Relaxed structures: R-3m Sb(0001) on R-3c CaCO3(0001)

8 cells of Sb(0001) on 6 of CaCO3(0001), with [1-210] along [1-100]; the film is strained by +0.1% and +0.1% in the plane and −0.2% along its normal. The learned potential PET-MAD placed the film on the substrate, for up to three pairs of terminations. DFT then relaxed up to 6 Å on each side of the interface, with the rest of the substrate held and the rest of the film rigid, and the same atoms of each slab alone.

The interface (42 C, 42 Ca, 126 O and 64 Sb atoms), relaxed in r2SCAN+rVV10:
274
Lattice="-7.5096 -4.3357 0 7.5096 -13.0071 0 0 0 48" pbc="T T F"
O 1.214 -11.336 6.674
O -1.289 -7.001 6.674
O -3.792 -2.665 6.674
O -0.213 -13.049 6.787
C 0.023 -11.779 6.77
O -2.716 -8.713 6.787
C -2.481 -7.444 6.77
O -5.22 -4.378 6.787
C -4.984 -3.108 6.77
O 1.523 -15.312 6.959
O -0.98 -10.977 6.959
O -3.483 -6.641 6.959
Ca 2.156 -13.21 7.73
Ca -0.347 -8.875 7.73
Ca -2.85 -4.539 7.73
Ca 0.317 -17.108 7.987
Ca -2.186 -12.773 7.987
Ca -4.689 -8.437 7.987
O 5.712 -13.322 8.932
O 3.209 -8.986 8.932
O 0.706 -4.651 8.932
C 5.003 -14.4 9.094
O 3.064 -11.219 9.11
C 2.5 -10.065 9.094
O 0.56 -6.883 9.11
C -0.003 -5.729 9.094
O -1.943 -2.547 9.11
O -1.337 -14.491 9.26
O 3.732 -14.281 9.274
O -3.84 -10.155 9.26
O 1.229 -9.945 9.274
O -6.343 -5.82 9.26
O -1.275 -5.609 9.274
C -0.064 -14.462 9.455
O 0.568 -13.348 9.463
C -2.567 -10.126 9.455
O -1.935 -9.013 9.463
C -5.07 -5.79 9.455
O -4.438 -4.677 9.463
O 0.565 -15.565 9.619
O -1.938 -11.229 9.619
O -4.442 -6.893 9.619
Ca 4.938 -11.644 10.588
Ca 2.435 -7.308 10.588
Ca -0.069 -2.973 10.588
Ca 2.579 -15.817 10.733
Ca 0.076 -11.481 10.733
Ca -2.427 -7.145 10.733
O 1.858 -14.125 12.094
O -1.212 -13.007 12.094
C 2.503 -13.007 12.094
O 3.794 -13.007 12.094
O 1.858 -11.889 12.094
O 6.864 -11.889 12.094
O -0.645 -9.789 12.094
O 4.361 -9.789 12.094
O -3.716 -8.671 12.094
C 0 -8.671 12.094
O 1.291 -8.671 12.094
C 5.006 -8.671 12.094
O -0.645 -7.553 12.094
O 4.361 -7.554 12.094
O -3.149 -5.454 12.094
O 1.858 -5.454 12.094
O -6.219 -4.336 12.094
C -2.503 -4.336 12.094
O -1.212 -4.336 12.094
C 2.503 -4.336 12.094
O -3.149 -3.218 12.094
O 1.858 -3.218 12.094
O -0.645 -1.118 12.094
C 0 0 12.094
Ca 0 -14.452 13.493
Ca -2.503 -10.117 13.493
Ca 2.503 -10.117 13.493
Ca -5.006 -5.781 13.493
Ca 0 -5.781 13.493
Ca -2.503 -1.445 13.493
O 1.212 -15.897 14.891
O 3.149 -14.78 14.891
O 0.645 -12.68 14.891
O 5.652 -12.68 14.891
O -1.291 -11.562 14.891
C 0 -11.562 14.891
O 3.716 -11.562 14.891
C 5.006 -11.562 14.891
O 0.645 -10.444 14.891
O 5.652 -10.444 14.891
O -1.858 -8.344 14.891
O 3.149 -8.344 14.891
O -3.794 -7.226 14.891
C -2.503 -7.226 14.891
O 1.212 -7.226 14.891
C 2.503 -7.226 14.891
O -1.858 -6.108 14.891
O 3.149 -6.108 14.891
O -4.361 -4.008 14.891
O 0.645 -4.008 14.891
C -5.006 -2.89 14.891
O -1.291 -2.89 14.891
C 0 -2.89 14.891
O 0.645 -1.773 14.891
Ca 2.503 -13.007 16.29
Ca 0 -8.671 16.29
Ca 5.006 -8.671 16.29
Ca -2.503 -4.336 16.29
Ca 2.503 -4.336 16.29
Ca 0 0 16.29
O -0.645 -15.57 17.688
C 0 -14.452 17.688
O 1.291 -14.452 17.688
O -0.645 -13.334 17.688
O 4.361 -13.334 17.688
O -3.149 -11.234 17.688
O 1.858 -11.234 17.688
C -2.503 -10.117 17.688
O -1.212 -10.117 17.688
C 2.503 -10.117 17.688
O 3.794 -10.117 17.688
O -3.149 -8.999 17.688
O 1.858 -8.999 17.688
O -5.652 -6.899 17.688
O -0.645 -6.899 17.688
C -5.006 -5.781 17.688
O -3.716 -5.781 17.688
C 0 -5.781 17.688
O 1.291 -5.781 17.688
O -5.652 -4.663 17.688
O -0.645 -4.663 17.688
O -3.149 -2.563 17.688
C -2.503 -1.445 17.688
O -1.212 -1.445 17.688
Ca 0 -11.562 19.087
Ca 5.006 -11.562 19.087
Ca -2.503 -7.226 19.087
Ca 2.503 -7.226 19.087
Ca -5.006 -2.89 19.087
Ca 0 -2.89 19.087
O 0.59 -16.214 20.363
O -1.876 -14.085 20.405
O 3.243 -14.08 20.434
C 7.483 -13.001 20.41
O -1.917 -11.858 20.36
O 0.742 -9.723 20.406
C 4.978 -8.645 20.424
O -4.391 -7.579 20.398
O 1.222 -4.408 20.376
C 2.502 -4.372 20.419
O 0.633 -1.096 20.409
O 1.27 -13.031 20.464
C 2.555 -12.995 20.506
O 6.202 -13.025 20.466
O -4.339 -9.803 20.484
O -1.231 -8.682 20.496
O 3.697 -8.663 20.512
C 0.058 -8.64 20.517
O -1.783 -5.413 20.474
O -3.734 -4.321 20.499
C -2.446 -4.315 20.55
O 3.17 -11.863 20.62
O 0.669 -7.509 20.648
O -1.81 -3.197 20.677
Ca -5.062 -5.838 21.746
Ca -0.081 -14.51 21.776
Ca -2.514 -10.175 21.853
Ca 5.036 -14.333 22.006
Ca 2.547 -10.036 21.993
Ca 0.064 -5.655 21.998
O 1.965 -14.747 22.87
O -0.675 -12.55 22.925
O -0.396 -10.349 22.867
C 0.089 -11.526 23.032
O -3.093 -6.111 22.975
O -5.625 -3.962 23.019
O 1.159 -3.131 22.97
C 2.538 -15.871 23.096
O 6.301 -11.756 23.188
O -3.084 -8.331 23.219
C -2.456 -7.211 23.181
O 1.348 -11.641 23.282
O 3.805 -7.289 23.319
C 5.04 -11.598 23.412
O 4.506 -10.427 23.376
O -1.182 -7.178 23.363
C -0.063 -2.957 23.359
O -3.718 -2.857 23.404
O -0.58 -1.781 23.404
C 2.533 -7.249 23.497
O 1.896 -6.127 23.491
O 4.314 -12.652 23.639
O 1.89 -8.363 23.666
O -0.751 -4.008 23.673
Ca 2.261 -13.277 24.596
Ca -0.175 -8.887 24.6
Ca -2.156 -12.858 24.725
Ca -4.949 -8.473 24.68
Ca -2.807 -4.562 24.659
Ca -7.203 -4.284 24.746
O 0.981 -15.152 25.437
O -1.676 -10.66 25.367
O 0.122 -13.105 25.516
C -0.058 -14.39 25.59
O -6.121 -6.467 25.558
O -3.887 -6.488 25.556
C -5.003 -5.839 25.621
O -1.227 -14.868 25.746
O -4.98 -4.553 25.674
C -2.415 -9.701 25.837
O -3.677 -9.849 25.985
O -1.818 -8.589 26.116
Sb -3.305 -7.654 28.348
Sb 0.498 -9.851 28.371
Sb 4.251 -7.717 28.363
Sb 0.47 -5.466 28.358
Sb -3.272 -3.309 28.448
Sb 4.226 -12.005 28.455
Sb 0.43 -1.102 28.484
Sb 0.503 -14.146 28.601
Sb -2.039 -9.825 29.844
Sb 1.732 -7.655 29.855
Sb -2.016 -5.509 29.913
Sb 1.709 -3.315 29.931
Sb 5.46 -14.161 29.994
Sb 1.747 -11.936 30.014
Sb 5.449 -9.814 29.995
Sb -5.765 -3.327 30.018
Sb -0.781 -7.642 32.25
Sb -0.781 -3.311 32.237
Sb 2.975 -14.142 32.259
Sb -0.788 -11.972 32.253
Sb 6.726 -11.98 32.258
Sb 2.97 -9.802 32.257
Sb -4.538 -5.474 32.255
Sb 2.969 -5.471 32.251
Sb 0.465 -14.137 33.765
Sb 4.22 -11.97 33.765
Sb 0.465 -9.802 33.765
Sb -3.29 -7.634 33.765
Sb 4.22 -7.634 33.765
Sb 0.465 -5.466 33.765
Sb -3.29 -3.298 33.765
Sb 0.465 -1.13 33.765
Sb 1.716 -16.305 36.023
Sb 5.471 -14.137 36.023
Sb 1.716 -11.97 36.023
Sb -2.039 -9.802 36.023
Sb 5.471 -9.802 36.023
Sb 1.716 -7.634 36.023
Sb -2.038 -5.466 36.023
Sb 1.716 -3.298 36.023
Sb 2.974 -14.135 37.511
Sb -0.781 -11.967 37.511
Sb 6.728 -11.967 37.511
Sb 2.974 -9.799 37.511
Sb -0.781 -7.631 37.511
Sb -4.536 -5.463 37.511
Sb 2.974 -5.463 37.511
Sb -0.781 -3.296 37.511
Sb 0.468 -14.135 39.828
Sb 4.223 -11.967 39.828
Sb 0.468 -9.799 39.828
Sb -3.287 -7.631 39.828
Sb 4.223 -7.631 39.828
Sb 0.468 -5.464 39.828
Sb -3.287 -3.296 39.828
Sb 0.468 -1.128 39.828
Sb 1.719 -16.305 41.324
Sb 5.473 -14.137 41.324
Sb 1.719 -11.969 41.324
Sb -2.036 -9.801 41.324
Sb 5.473 -9.801 41.324
Sb 1.719 -7.633 41.324
Sb -2.036 -5.466 41.324
Sb 1.719 -3.298 41.324

The slab of R-3c CaCO3(0001) alone (42 C, 42 Ca and 126 O atoms), relaxed in r2SCAN+rVV10:
210
Lattice="-7.5096 -4.3357 0 7.5096 -13.0071 0 0 0 33.6" pbc="T T F"
O 1.214 -11.336 7.199
O -1.289 -7.001 7.199
O -3.792 -2.665 7.199
O -0.213 -13.049 7.312
C 0.023 -11.779 7.295
O -2.716 -8.713 7.312
C -2.481 -7.444 7.295
O -5.22 -4.378 7.312
C -4.984 -3.108 7.295
O 1.523 -15.312 7.485
O -0.98 -10.977 7.485
O -3.483 -6.641 7.485
Ca 2.156 -13.21 8.256
Ca -0.347 -8.875 8.256
Ca -2.85 -4.539 8.256
Ca 0.317 -17.108 8.512
Ca -2.186 -12.773 8.512
Ca -4.689 -8.437 8.512
O 5.712 -13.322 9.458
O 3.209 -8.986 9.458
O 0.706 -4.651 9.458
C 5.003 -14.4 9.619
O 3.064 -11.219 9.636
C 2.5 -10.065 9.619
O 0.56 -6.883 9.636
C -0.003 -5.729 9.619
O -1.943 -2.547 9.636
O -1.337 -14.491 9.785
O 3.732 -14.281 9.799
O -3.84 -10.155 9.785
O 1.229 -9.945 9.799
O -6.343 -5.82 9.785
O -1.275 -5.609 9.799
C -0.064 -14.462 9.98
O 0.568 -13.348 9.988
C -2.567 -10.126 9.98
O -1.935 -9.013 9.988
C -5.07 -5.79 9.98
O -4.438 -4.677 9.988
O 0.565 -15.565 10.145
O -1.938 -11.229 10.145
O -4.442 -6.893 10.145
Ca 4.938 -11.644 11.113
Ca 2.435 -7.308 11.113
Ca -0.069 -2.973 11.113
Ca 2.579 -15.817 11.258
Ca 0.076 -11.481 11.258
Ca -2.427 -7.145 11.258
O 1.858 -14.125 12.62
O -1.212 -13.007 12.62
C 2.503 -13.007 12.62
O 3.794 -13.007 12.62
O 1.858 -11.889 12.62
O 6.864 -11.889 12.62
O -0.645 -9.789 12.62
O 4.361 -9.789 12.62
O -3.716 -8.671 12.62
C 0 -8.671 12.62
O 1.291 -8.671 12.62
C 5.006 -8.671 12.62
O -0.645 -7.553 12.62
O 4.361 -7.554 12.62
O -3.149 -5.454 12.62
O 1.858 -5.454 12.62
O -6.219 -4.336 12.62
C -2.503 -4.336 12.62
O -1.212 -4.336 12.62
C 2.503 -4.336 12.62
O -3.149 -3.218 12.62
O 1.858 -3.218 12.62
O -0.645 -1.118 12.62
C 0 0 12.62
Ca 0 -14.452 14.018
Ca -2.503 -10.117 14.018
Ca 2.503 -10.117 14.018
Ca -5.006 -5.781 14.018
Ca 0 -5.781 14.018
Ca -2.503 -1.445 14.018
O 1.212 -15.897 15.417
O 3.149 -14.78 15.417
O 0.645 -12.68 15.417
O 5.652 -12.68 15.417
O -1.291 -11.562 15.417
C 0 -11.562 15.417
O 3.716 -11.562 15.417
C 5.006 -11.562 15.417
O 0.645 -10.444 15.417
O 5.652 -10.444 15.417
O -1.858 -8.344 15.417
O 3.149 -8.344 15.417
O -3.794 -7.226 15.417
C -2.503 -7.226 15.417
O 1.212 -7.226 15.417
C 2.503 -7.226 15.417
O -1.858 -6.108 15.417
O 3.149 -6.108 15.417
O -4.361 -4.008 15.417
O 0.645 -4.008 15.417
C -5.006 -2.89 15.417
O -1.291 -2.89 15.417
C 0 -2.89 15.417
O 0.645 -1.773 15.417
Ca 2.503 -13.007 16.815
Ca 0 -8.671 16.815
Ca 5.006 -8.671 16.815
Ca -2.503 -4.336 16.815
Ca 2.503 -4.336 16.815
Ca 0 0 16.815
O -0.645 -15.57 18.214
C 0 -14.452 18.214
O 1.291 -14.452 18.214
O -0.645 -13.334 18.214
O 4.361 -13.334 18.214
O -3.149 -11.234 18.214
O 1.858 -11.234 18.214
C -2.503 -10.117 18.214
O -1.212 -10.117 18.214
C 2.503 -10.117 18.214
O 3.794 -10.117 18.214
O -3.149 -8.999 18.214
O 1.858 -8.999 18.214
O -5.652 -6.899 18.214
O -0.645 -6.899 18.214
C -5.006 -5.781 18.214
O -3.716 -5.781 18.214
C 0 -5.781 18.214
O 1.291 -5.781 18.214
O -5.652 -4.663 18.214
O -0.645 -4.663 18.214
O -3.149 -2.563 18.214
C -2.503 -1.445 18.214
O -1.212 -1.445 18.214
Ca 0 -11.562 19.612
Ca 5.006 -11.562 19.612
Ca -2.503 -7.226 19.612
Ca 2.503 -7.226 19.612
Ca -5.006 -2.89 19.612
Ca 0 -2.89 19.612
O 0.615 -16.227 20.896
C 7.483 -13 20.947
O -1.889 -11.891 20.895
C 4.981 -8.665 20.946
O -4.393 -7.556 20.895
C 2.477 -4.329 20.946
O 3.246 -14.076 20.998
O 1.265 -13.035 21.013
O 6.202 -12.995 21
O 5.618 -9.779 20.951
O 0.743 -9.741 20.998
O -1.238 -8.699 21.013
O 3.699 -8.659 21
O -1.761 -5.404 20.998
O 3.115 -5.443 20.95
O -3.741 -4.363 21.013
O 1.196 -4.324 21
O 0.612 -1.108 20.951
C 2.554 -12.992 21.065
C 0.051 -8.657 21.065
C -2.453 -4.32 21.065
O 3.166 -11.857 21.177
O 0.663 -7.521 21.177
O -1.84 -3.185 21.177
Ca -0.097 -14.542 22.308
Ca -2.6 -10.206 22.307
Ca -5.103 -5.871 22.307
Ca 5.096 -14.327 22.557
Ca 2.593 -9.992 22.557
Ca 0.089 -5.656 22.556
O 1.917 -14.764 23.435
O -0.587 -10.428 23.435
O -3.089 -6.092 23.435
C 2.543 -15.87 23.609
O -0.594 -12.648 23.558
C 0.04 -11.534 23.609
O -3.097 -8.312 23.558
C -2.463 -7.198 23.608
O -5.6 -3.977 23.558
O 6.279 -11.774 23.753
O 3.776 -7.438 23.753
O 1.273 -3.102 23.752
O 1.304 -11.502 23.861
O -1.2 -7.167 23.86
O -3.703 -2.83 23.86
C 5.022 -11.612 23.996
O 4.493 -10.44 23.984
C 2.518 -7.276 23.995
O 1.989 -6.104 23.983
C 0.015 -2.941 23.995
O -0.514 -1.768 23.983
O 4.291 -12.664 24.211
O 1.787 -8.328 24.211
O -0.716 -3.993 24.211
Ca 2.174 -13.241 25.093
Ca -0.329 -8.905 25.093
Ca -2.833 -4.57 25.093
Ca -2.139 -12.855 25.333
Ca -4.643 -8.519 25.332
Ca -7.145 -4.184 25.333
O 1.018 -15.081 26.1
O -1.485 -10.745 26.1
O -3.988 -6.409 26.099
O 0.149 -13.045 26.236
O -2.355 -8.708 26.235
O -4.858 -4.374 26.236
C -0.025 -14.327 26.266
C -2.528 -9.991 26.266
C -5.031 -5.656 26.267
O -1.197 -14.819 26.359
O -3.7 -10.484 26.359
O -6.202 -6.148 26.359

The strained slab of R-3m Sb(0001) alone (64 Sb atoms), relaxed in r2SCAN+rVV10:
64
Lattice="-7.5096 -4.3357 0 7.5096 -13.0071 0 0 0 25.92" pbc="T T F"
Sb 0.194 -14.365 6.503
Sb 3.95 -12.198 6.503
Sb 0.195 -10.03 6.503
Sb -3.56 -7.861 6.503
Sb 3.949 -7.862 6.504
Sb 0.195 -5.695 6.503
Sb -3.56 -3.526 6.503
Sb 0.194 -1.359 6.504
Sb 2.7 -14.369 8.023
Sb -1.055 -12.201 8.023
Sb 6.455 -12.201 8.023
Sb 2.701 -10.034 8.023
Sb -1.054 -7.866 8.023
Sb -4.81 -5.698 8.023
Sb 2.701 -5.698 8.023
Sb -1.055 -3.531 8.023
Sb 1.451 -12.207 10.322
Sb -2.304 -10.039 10.322
Sb 5.205 -10.039 10.322
Sb 1.451 -7.871 10.322
Sb -2.304 -5.703 10.322
Sb -6.059 -3.535 10.322
Sb 1.451 -3.535 10.322
Sb -2.304 -1.368 10.322
Sb 0.203 -14.381 11.834
Sb 3.958 -12.213 11.834
Sb 0.203 -10.045 11.834
Sb -3.552 -7.877 11.834
Sb 3.958 -7.877 11.834
Sb 0.203 -5.709 11.834
Sb -3.552 -3.542 11.834
Sb 0.203 -1.374 11.834
Sb 2.706 -14.381 14.092
Sb -1.049 -12.213 14.092
Sb 6.461 -12.213 14.092
Sb 2.706 -10.045 14.092
Sb -1.049 -7.877 14.092
Sb -4.803 -5.71 14.092
Sb 2.706 -5.71 14.092
Sb -1.049 -3.542 14.092
Sb 1.46 -12.21 15.58
Sb -2.295 -10.042 15.58
Sb 5.214 -10.042 15.58
Sb 1.46 -7.874 15.58
Sb -2.295 -5.706 15.58
Sb -6.05 -3.538 15.58
Sb 1.46 -3.538 15.58
Sb -2.295 -1.37 15.58
Sb 0.207 -14.379 17.897
Sb 3.962 -12.211 17.897
Sb 0.207 -10.043 17.897
Sb -3.548 -7.876 17.897
Sb 3.961 -7.876 17.897
Sb 0.207 -5.708 17.897
Sb -3.548 -3.54 17.897
Sb 0.207 -1.372 17.897
Sb 2.707 -14.379 19.394
Sb -1.047 -12.211 19.394
Sb 6.462 -12.211 19.394
Sb 2.707 -10.043 19.394
Sb -1.047 -7.876 19.394
Sb -4.802 -5.708 19.394
Sb 2.708 -5.708 19.394
Sb -1.047 -3.54 19.394

The interface (42 C, 42 Ca, 126 O and 64 Sb atoms), relaxed in r2SCAN+rVV10:
274
Lattice="-7.5096 -4.3357 0 7.5096 -13.0071 0 0 0 48" pbc="T T F"
Ca 4.998 -14.347 7.135
Ca 2.495 -10.011 7.135
Ca -0.009 -5.676 7.135
O 1.529 -12.037 7.174
O -0.975 -7.701 7.174
O -3.478 -3.366 7.174
O 2.625 -14.718 7.495
O 0.121 -10.382 7.495
O -2.382 -6.046 7.495
O 6.223 -11.981 7.649
C 0.367 -11.639 7.619
O 3.72 -7.646 7.649
C -2.137 -7.304 7.619
O 1.216 -3.31 7.649
C -4.64 -2.968 7.619
C 5.025 -11.561 7.728
O 4.71 -10.31 7.711
C 2.522 -7.225 7.728
O 2.207 -5.974 7.711
C 0.019 -2.89 7.728
O -0.296 -1.639 7.711
O 4.046 -12.415 7.763
O 1.543 -8.08 7.763
O -0.96 -3.744 7.763
O -0.376 -12.454 8.231
O -2.88 -8.118 8.231
O -5.383 -3.783 8.231
Ca 2.249 -13.145 9.094
Ca -0.254 -8.81 9.094
Ca -2.757 -4.474 9.094
Ca -2.353 -12.939 9.165
Ca -4.856 -8.603 9.165
Ca -7.359 -4.267 9.165
O 3.72 -14.531 10.377
O 3.152 -11.287 10.448
O 1.217 -10.196 10.377
C 2.508 -10.171 10.447
O 0.649 -6.951 10.448
O -1.286 -5.86 10.377
C 0.004 -5.836 10.447
O -1.854 -2.615 10.448
C -2.499 -1.5 10.447
O 5.641 -13.389 10.499
O 3.138 -9.053 10.499
O 0.634 -4.717 10.499
O -1.293 -14.46 10.6
O -3.797 -10.125 10.6
O -6.3 -5.789 10.6
O 0.606 -15.602 10.672
C -0.015 -14.479 10.683
O -1.897 -11.267 10.672
C -2.518 -10.143 10.683
O -4.4 -6.931 10.672
C -5.022 -5.808 10.683
O 0.66 -13.395 10.77
O -1.843 -9.059 10.77
O -4.346 -4.724 10.77
Ca 0 -11.562 11.958
Ca 5.006 -11.562 11.958
Ca -2.503 -7.226 11.958
Ca 2.503 -7.226 11.958
Ca -5.006 -2.89 11.958
Ca 0 -2.89 11.958
O 1.858 -14.125 13.357
O -1.212 -13.007 13.357
C 2.503 -13.007 13.357
O 3.794 -13.007 13.357
O 1.858 -11.889 13.357
O 6.864 -11.889 13.357
O -0.645 -9.789 13.357
O 4.361 -9.789 13.357
O -3.716 -8.671 13.357
C 0 -8.671 13.357
O 1.291 -8.671 13.357
C 5.006 -8.671 13.357
O -0.645 -7.553 13.357
O 4.361 -7.554 13.357
O -3.149 -5.454 13.357
O 1.858 -5.454 13.357
O -6.219 -4.336 13.357
C -2.503 -4.336 13.357
O -1.212 -4.336 13.357
C 2.503 -4.336 13.357
O -3.149 -3.218 13.357
O 1.858 -3.218 13.357
O -0.645 -1.118 13.357
C 0 0 13.357
Ca 0 -14.452 14.755
Ca -2.503 -10.117 14.755
Ca 2.503 -10.117 14.755
Ca -5.006 -5.781 14.755
Ca 0 -5.781 14.755
Ca -2.503 -1.445 14.755
O 1.212 -15.897 16.154
O 3.149 -14.78 16.154
O 0.645 -12.68 16.154
O 5.652 -12.68 16.154
O -1.291 -11.562 16.154
C 0 -11.562 16.154
O 3.716 -11.562 16.154
C 5.006 -11.562 16.154
O 0.645 -10.444 16.154
O 5.652 -10.444 16.154
O -1.858 -8.344 16.154
O 3.149 -8.344 16.154
O -3.794 -7.226 16.154
C -2.503 -7.226 16.154
O 1.212 -7.226 16.154
C 2.503 -7.226 16.154
O -1.858 -6.108 16.154
O 3.149 -6.108 16.154
O -4.361 -4.008 16.154
O 0.645 -4.008 16.154
C -5.006 -2.89 16.154
O -1.291 -2.89 16.154
C 0 -2.89 16.154
O 0.645 -1.773 16.154
Ca 2.503 -13.007 17.552
Ca 0 -8.671 17.552
Ca 5.006 -8.671 17.552
Ca -2.503 -4.336 17.552
Ca 2.503 -4.336 17.552
Ca 0 0 17.552
O -0.645 -15.57 18.951
C 0 -14.452 18.951
O 1.291 -14.452 18.951
O -0.645 -13.334 18.951
O 4.361 -13.334 18.951
O -3.149 -11.234 18.951
O 1.858 -11.234 18.951
C -2.503 -10.117 18.951
O -1.212 -10.117 18.951
C 2.503 -10.117 18.951
O 3.794 -10.117 18.951
O -3.149 -8.999 18.951
O 1.858 -8.999 18.951
O -5.652 -6.899 18.951
O -0.645 -6.899 18.951
C -5.006 -5.781 18.951
O -3.716 -5.781 18.951
C 0 -5.781 18.951
O 1.291 -5.781 18.951
O -5.652 -4.663 18.951
O -0.645 -4.663 18.951
O -3.149 -2.563 18.951
C -2.503 -1.445 18.951
O -1.212 -1.445 18.951
Ca 4.954 -11.557 20.267
Ca -0.077 -2.891 20.326
Ca 0.095 -11.554 20.428
Ca 2.473 -7.275 20.36
Ca -2.433 -7.222 20.364
Ca -4.961 -2.897 20.418
O -2.161 -3.184 21.486
O 6.157 -12.952 21.579
O 3.009 -11.913 21.579
O 5.627 -9.775 21.596
O 0.634 -16.289 21.726
C -2.472 -12.975 21.685
C 7.434 -13.013 21.699
O -1.793 -11.888 21.709
O -1.193 -8.794 21.678
O -1.801 -5.376 21.734
C -2.618 -4.369 21.688
O 3.18 -14.129 21.835
C 2.457 -13.063 21.771
O 0.846 -9.705 21.819
C 0.085 -8.672 21.782
C -4.926 -8.633 21.826
O 3.754 -8.593 21.777
O 2.949 -5.52 21.79
O -3.883 -4.549 21.834
O 0.46 -1.175 21.824
O 1.178 -13.139 21.897
O -4.069 -7.689 21.907
O 0.6 -7.482 21.86
O 1.324 -3.99 21.855
Ca -2.545 -10.165 23.084
Ca 0.104 -5.512 23.091
Ca -2.336 -1.415 23.103
Ca -0.293 -14.662 23.222
Ca 2.921 -10.23 23.242
Ca -5.28 -6.068 23.202
O -0.984 -3.441 23.914
O 4.017 -12.52 24.184
O 6.238 -12.478 24.279
C 5.133 -11.846 24.275
O 5.075 -10.566 24.26
O -0.653 -10.64 24.375
O 1.487 -15.255 24.538
O -2.234 -8.388 24.514
O -0.014 -12.79 24.607
C 0.23 -11.537 24.581
O 2.309 -8.538 24.648
C 2.484 -7.247 24.616
C -2.382 -7.132 24.609
O 3.623 -6.737 24.579
O -3.502 -6.538 24.593
O -4.975 -4.224 24.576
C -4.967 -2.959 24.598
O 1.392 -6.541 24.669
O 1.457 -11.162 24.82
O -1.304 -6.405 24.792
O 0.917 -2.704 24.849
O -3.82 -2.34 24.762
Ca 0.066 -8.486 25.05
C -0.258 -3.119 24.984
Ca -2.688 -4.418 25.198
Ca 2.268 -13.269 25.292
O -0.836 -3.29 26.12
Sb 3.964 -7.847 27.901
Sb 0.207 -1.39 27.911
Sb 0.199 -14.344 28.02
Sb -3.552 -7.832 28.013
Sb 0.197 -5.68 28.015
Sb 3.963 -12.172 28.07
Sb 0.19 -9.972 28.098
Sb -3.578 -3.527 28.215
Sb -1.089 -12.189 29.507
Sb 6.516 -12.234 29.515
Sb 2.732 -9.963 29.526
Sb 2.729 -5.71 29.489
Sb 2.67 -14.31 29.605
Sb -1.072 -7.809 29.59
Sb -4.856 -5.732 29.583
Sb -0.996 -3.497 29.563
Sb 1.458 -12.185 31.842
Sb -2.296 -10.02 31.839
Sb 5.216 -10.023 31.838
Sb 1.457 -7.853 31.845
Sb -2.302 -5.69 31.84
Sb -6.05 -3.521 31.845
Sb 1.46 -3.527 31.845
Sb -2.292 -1.352 31.837
Sb 0.211 -14.365 33.353
Sb 3.966 -12.197 33.353
Sb 0.211 -10.029 33.353
Sb -3.544 -7.861 33.353
Sb 3.966 -7.861 33.353
Sb 0.211 -5.694 33.353
Sb -3.544 -3.526 33.353
Sb 0.211 -1.358 33.353
Sb 2.714 -14.365 35.611
Sb -1.041 -12.197 35.611
Sb 6.469 -12.197 35.611
Sb 2.714 -10.029 35.611
Sb -1.04 -7.861 35.611
Sb -4.795 -5.694 35.611
Sb 2.714 -5.694 35.611
Sb -1.041 -3.526 35.611
Sb 1.468 -12.194 37.099
Sb -2.287 -10.026 37.099
Sb 5.223 -10.026 37.099
Sb 1.468 -7.858 37.099
Sb -2.287 -5.69 37.099
Sb -6.042 -3.522 37.099
Sb 1.468 -3.522 37.099
Sb -2.287 -1.355 37.099
Sb 0.215 -14.363 39.416
Sb 3.97 -12.195 39.416
Sb 0.215 -10.028 39.416
Sb -3.54 -7.86 39.416
Sb 3.97 -7.86 39.416
Sb 0.215 -5.692 39.416
Sb -3.54 -3.524 39.416
Sb 0.215 -1.356 39.416
Sb 2.716 -14.363 40.912
Sb -1.039 -12.195 40.912
Sb 6.471 -12.195 40.912
Sb 2.716 -10.027 40.912
Sb -1.039 -7.86 40.912
Sb -4.794 -5.692 40.912
Sb 2.716 -5.692 40.912
Sb -1.039 -3.524 40.912
